Relaxed structures from a DFT study of an O vacancy holding one H in amorphous InGaZnO4

They can include metastable forms and reference structures, such as a clean host or a free molecule. Learned potentials proposed many of the starting structures, and made any amorphous part.

A periodic cell (Ga24HIn24O95Zn24, charge +1), relaxed in r2SCAN:
168
Lattice="12.9211 0 0 0 12.9211 0 0 0 12.9211" pbc="T T T"
O 3.589 12.381 0.025
O 8.319 3.642 0.196
Zn 11.967 5.208 0.173
Ga 8.939 6.85 0.153
O 9.008 11.434 0.318
In 3.739 4.67 0.407
O 2.902 6.734 0.459
Ga 9.958 0.044 0.617
O 1.243 11.219 0.828
O 5.839 7.769 0.921
O 5.861 4.746 1.019
Ga 4.011 8.213 0.978
O 6.439 1.501 1.096
O 11.407 9.711 1.061
O 3.486 2.479 1.269
O 9.601 1.634 1.438
O 0.558 2.581 1.405
In 7.545 9.936 1.379
In 12.162 7.838 1.477
Ga 12.502 11.07 1.514
Ga 7.917 2.467 1.586
O 0.086 5.911 1.606
O 3.979 9.95 1.592
O 11.473 12.634 1.605
O 8.299 6.405 1.849
Ga 6.461 6.272 1.876
In 11.493 2.601 2.007
In 2.895 11.68 1.991
Zn 4.919 1.561 2.349
Ga 2.027 3.179 2.277
O 2.901 4.843 2.339
Zn 1.83 6.654 2.34
O 0.91 8.481 2.637
O 10.843 4.374 2.783
O 3.774 7.555 2.932
O 8.921 9.621 3.008
O 3.748 0.192 3.139
O 6.342 10.334 3.055
Zn 9.471 5.605 3.156
O 8.13 2.924 3.319
O 10.945 7.177 3.283
O 12.621 10.995 3.375
Zn 12.274 5.413 3.558
In 4.413 9.474 3.594
O 5.004 2.894 3.733
Zn 4.054 5.79 3.723
O 6.116 5.841 3.696
O 11.55 1.73 3.935
In 11.305 12.55 3.864
O 9.138 0.087 4.013
Ga 0.92 9.739 3.961
O 2.549 10.686 3.967
O 1.895 2.775 4.051
H 6.447 8.107 4.136
Ga 10.059 8.558 4.067
O 1.154 5.967 4.164
Zn 9.568 2.043 4.313
Ga 7.5 9.509 4.289
In 6.712 3.895 4.396
Ga 3.557 3.063 4.851
O 8.478 5.342 4.92
In 2.941 12.748 5.026
O 0.901 0.229 5.135
Ga 7.298 6.856 5.058
O 8.596 8.157 5.169
Ga 7.797 12.61 5.165
In 0.215 2.418 5.306
O 12.011 4.351 5.431
O 3.831 4.83 5.381
O 10.878 9.597 5.352
O 6.059 0.099 5.473
Ga 1.074 7.078 5.484
O 0.665 8.811 5.631
O 4.926 9.491 5.557
O 7.718 10.762 5.664
O 11.223 12.408 5.93
O 3.584 1.647 6.032
O 9.492 2.697 6.125
O 6.344 3.466 6.351
In 10.062 4.71 6.388
In 9.772 11.044 6.483
O 6.434 6.929 6.729
In 5.549 11.19 6.682
Ga 12.883 12.622 6.661
Zn 4.708 8.123 6.809
O 3.513 11.809 6.795
O 1.578 3.566 6.908
O 8.582 12.802 6.91
In 5.676 1.592 6.964
O 10.627 6.798 7.021
In 11.746 8.583 7
Zn 0.01 4.787 7.12
In 2.996 5.094 7.233
O 1.147 6.412 7.186
O 0.055 1.457 7.261
Zn 6.674 5.054 7.38
Ga 9.073 1.566 7.467
O 0.413 11.16 7.647
Zn 2.345 1.938 7.714
Zn 2.269 10.85 7.829
O 3.731 6.941 7.903
O 8.597 5.086 8.042
O 5.626 9.627 8.146
O 10.66 10.112 8.096
O 11.442 4.229 8.188
O 5.793 12.631 8.247
Zn 6.77 8.091 8.421
O 7.549 1.947 8.499
O 4.331 2.066 8.49
Ga 9.474 6.69 8.501
Zn 11.998 2.324 8.625
Zn 1.758 7.756 8.697
O 10.293 1.398 8.812
O 2.839 9.351 8.834
O 12.774 8.395 8.94
O 8.529 8.202 8.971
O 2.121 0.535 9.104
O 5.847 5.024 9.072
O 3.087 4.448 9.237
Zn 7.351 0.109 9.303
In 4.175 0.182 9.525
Zn 8.078 3.65 9.482
In 12.37 10.447 9.472
Ga 4.475 9.577 9.64
Zn 9.386 9.806 9.555
In 4.39 6.318 9.9
O 8.902 11.772 9.95
In 4.867 3.39 9.998
Ga 11.277 4.606 10.042
O 10.474 6.339 9.963
O 11.946 12.498 9.976
Ga 10.246 0.184 10.163
O 12.763 3.131 10.246
Ga 0.802 0.04 10.292
O 5.501 8.103 10.286
O 2.261 6.709 10.4
O 9.736 3.682 10.543
In 1.442 4.602 10.474
O 1.153 11.137 10.501
O 4.173 11.192 10.513
O 10.866 9.544 10.848
In 11.806 7.582 10.936
O 6.786 3.198 11.031
O 4.413 1.617 11.175
O 12.593 5.534 11.161
O 6.589 12.865 11.16
O 4.808 4.989 11.55
Zn 7.881 11.515 11.654
O 9.914 0.949 11.836
O 0.99 0.888 11.889
O 7.579 6.279 11.946
Ga 1.997 7.593 11.996
Zn 6.616 8.159 11.964
In 2.407 10.778 12.026
Zn 6.252 1.591 12.094
O 3.297 8.928 12.104
Ga 9.715 2.856 12.164
O 2.149 3.644 12.164
Zn 5.229 11.673 12.169
Zn 0.179 2.62 12.255
Ga 6.768 4.647 12.256
O 0.331 8.183 12.325
O 6.52 10.29 12.447
In 2.847 1.493 12.512
Zn 10.114 9.799 12.618
O 11.358 3.354 12.884
O 10.76 6.83 12.904
O 8.526 8.66 12.86

A periodic cell (Ga24HIn24O95Zn24, charge +1), relaxed in HSE06:
168
Lattice="12.9211 0 0 0 12.9211 0 0 0 12.9211" pbc="T T T"
O 3.583 12.372 0.022
O 8.306 3.612 0.176
Zn 11.959 5.227 0.162
Ga 8.929 6.862 0.157
O 9.019 11.445 0.321
In 3.73 4.682 0.398
O 2.892 6.737 0.464
Ga 9.974 0.051 0.619
O 1.251 11.231 0.848
O 5.809 7.742 0.914
O 5.847 4.75 0.993
Ga 3.996 8.209 0.997
O 11.429 9.712 1.05
O 6.44 1.504 1.092
O 3.475 2.467 1.267
O 9.615 1.64 1.438
O 0.552 2.592 1.417
In 7.57 9.964 1.384
In 12.158 7.842 1.476
Ga 12.511 11.068 1.529
Ga 7.922 2.457 1.582
O 0.068 5.923 1.604
O 3.983 9.942 1.615
O 11.476 12.623 1.609
O 8.287 6.388 1.839
Ga 6.453 6.262 1.867
In 11.496 2.624 2.014
In 2.91 11.665 1.996
Ga 2.031 3.174 2.277
O 2.898 4.837 2.325
Zn 1.815 6.653 2.342
Zn 4.915 1.567 2.352
O 0.89 8.486 2.642
O 10.833 4.369 2.803
O 3.765 7.555 2.946
O 8.931 9.633 3.009
O 6.351 10.305 3.044
O 3.753 0.175 3.139
Zn 9.457 5.603 3.16
O 8.12 2.927 3.312
O 10.934 7.184 3.268
O 12.609 10.998 3.387
Zn 12.26 5.431 3.553
In 4.416 9.464 3.602
O 4.992 2.904 3.74
Zn 4.053 5.774 3.718
O 6.116 5.823 3.686
In 11.3 12.566 3.848
O 11.559 1.732 3.926
O 9.143 0.1 4.023
Ga 0.915 9.744 3.962
O 2.544 10.679 3.96
O 1.895 2.78 4.053
H 6.424 8.093 4.145
Ga 10.056 8.556 4.061
O 1.138 5.978 4.165
Zn 9.569 2.058 4.313
Ga 7.506 9.508 4.283
In 6.706 3.884 4.394
Ga 3.549 3.071 4.864
O 8.471 5.332 4.932
In 2.939 12.761 5.013
O 0.917 0.245 5.142
Ga 7.29 6.842 5.056
O 8.584 8.142 5.133
Ga 7.82 12.6 5.182
In 0.217 2.42 5.301
O 12.001 4.339 5.437
O 3.814 4.835 5.394
O 10.867 9.557 5.372
O 6.09 0.095 5.503
Ga 1.071 7.084 5.484
O 0.654 8.809 5.629
O 4.93 9.5 5.553
O 7.749 10.757 5.653
O 11.243 12.374 5.899
O 3.598 1.648 6.032
O 9.501 2.688 6.137
O 6.354 3.453 6.342
In 10.062 4.697 6.4
In 9.797 11.031 6.471
O 6.442 6.928 6.731
In 5.537 11.197 6.675
Ga 12.884 12.635 6.651
Zn 4.725 8.117 6.803
O 3.513 11.803 6.752
O 1.59 3.562 6.902
O 8.619 12.779 6.915
In 5.676 1.594 6.967
O 10.613 6.788 7.028
In 11.731 8.56 7.012
Zn 0.016 4.775 7.107
O 0.032 1.468 7.241
In 2.988 5.099 7.244
O 1.145 6.409 7.174
Zn 6.679 5.043 7.386
Ga 9.092 1.544 7.468
Zn 2.365 1.942 7.718
O 0.421 11.199 7.665
Zn 2.271 10.854 7.796
O 3.716 6.946 7.897
O 8.597 5.071 8.056
O 5.635 9.632 8.134
O 10.67 10.111 8.09
O 11.448 4.234 8.191
O 5.774 12.628 8.248
Zn 6.787 8.109 8.409
O 7.57 1.923 8.492
O 4.35 2.068 8.498
Ga 9.472 6.671 8.512
Zn 11.996 2.33 8.625
Zn 1.761 7.763 8.697
O 10.3 1.387 8.824
O 2.846 9.363 8.809
O 12.773 8.406 8.927
O 5.778 5.036 9.037
O 8.538 8.19 8.977
O 2.138 0.534 9.11
O 3.051 4.441 9.237
Zn 7.345 0.086 9.295
In 4.184 0.197 9.54
Zn 8.109 3.608 9.489
In 12.38 10.449 9.464
Ga 4.475 9.591 9.618
Zn 9.407 9.798 9.55
In 4.376 6.337 9.894
In 4.845 3.412 9.994
Ga 11.291 4.603 10.042
O 10.493 6.336 9.958
O 8.906 11.772 9.965
O 11.956 12.492 9.985
Ga 10.257 0.175 10.171
O 12.773 3.144 10.246
Ga 0.816 0.029 10.29
O 5.476 8.118 10.288
O 2.263 6.719 10.406
In 1.444 4.606 10.496
O 1.145 11.131 10.523
O 4.171 11.197 10.502
O 9.758 3.674 10.552
O 10.879 9.539 10.844
In 11.803 7.581 10.937
O 6.768 3.225 11.01
O 4.405 1.634 11.174
O 12.598 5.538 11.157
O 6.582 12.875 11.159
O 4.785 5.003 11.536
Zn 7.879 11.543 11.671
O 9.93 0.948 11.841
O 1.013 0.897 11.872
O 7.573 6.287 11.951
Ga 1.992 7.598 12.003
Zn 6.591 8.169 11.983
In 2.395 10.787 12.041
Zn 6.253 1.611 12.084
O 3.266 8.944 12.139
Ga 9.73 2.853 12.172
O 2.153 3.651 12.174
Ga 6.76 4.657 12.245
Zn 5.226 11.665 12.155
Zn 0.186 2.618 12.262
O 0.32 8.164 12.318
In 2.856 1.489 12.513
O 6.532 10.305 12.469
Zn 10.124 9.793 12.621
O 11.364 3.361 12.893
O 10.747 6.842 12.899
O 8.524 8.671 12.882
